Relaxed structures: R-3m PdCoO2(0001) on P63/mmc WSe2(0001)

4 cells of PdCoO2(0001) on 3 of WSe2(0001), with [11-20] along [1-100]; the film is strained by +1.4% and +1.4% in the plane and −0.3% along its normal. The learned potential PET-MAD placed the film on the substrate, for up to three pairs of terminations. DFT then relaxed up to 6 Å on each side of the interface, with the rest of the substrate held and the rest of the film rigid, and the same atoms of each slab alone.

The strained slab of R-3m PdCoO2(0001) alone (8 Co, 16 O and 8 Pd atoms), relaxed in r2SCAN+rVV10:
32
Lattice="0 5.7146 0 -4.949 -2.8573 0 0 0 23.04" pbc="T T F"
Pd -4.136 -1.427 6.67
Pd -1.662 0.002 6.67
Pd -4.136 1.43 6.67
Pd -1.662 2.859 6.67
O -4.14 -1.431 8.704
O -1.666 -0.002 8.704
O -4.14 1.426 8.704
O -1.666 2.855 8.704
Co -3.316 -0.003 9.646
Co -0.841 1.426 9.645
Co -3.316 2.855 9.646
Co -0.841 4.283 9.645
O -2.49 -1.431 10.591
O -0.016 -0.003 10.591
O -2.49 1.426 10.591
O -0.016 2.855 10.591
Pd -2.49 -1.431 12.589
Pd -0.015 -0.002 12.589
Pd -2.49 1.427 12.589
Pd -0.015 2.855 12.589
O -2.489 -1.43 14.554
O -0.015 -0.002 14.554
O -2.489 1.427 14.554
O -0.015 2.856 14.554
Co -4.14 -1.43 15.521
Co -1.665 -0.002 15.521
Co -4.14 1.427 15.521
Co -1.665 2.856 15.521
O -3.315 -0.002 16.37
O -0.841 1.427 16.37
O -3.315 2.855 16.37
O -0.841 4.284 16.37
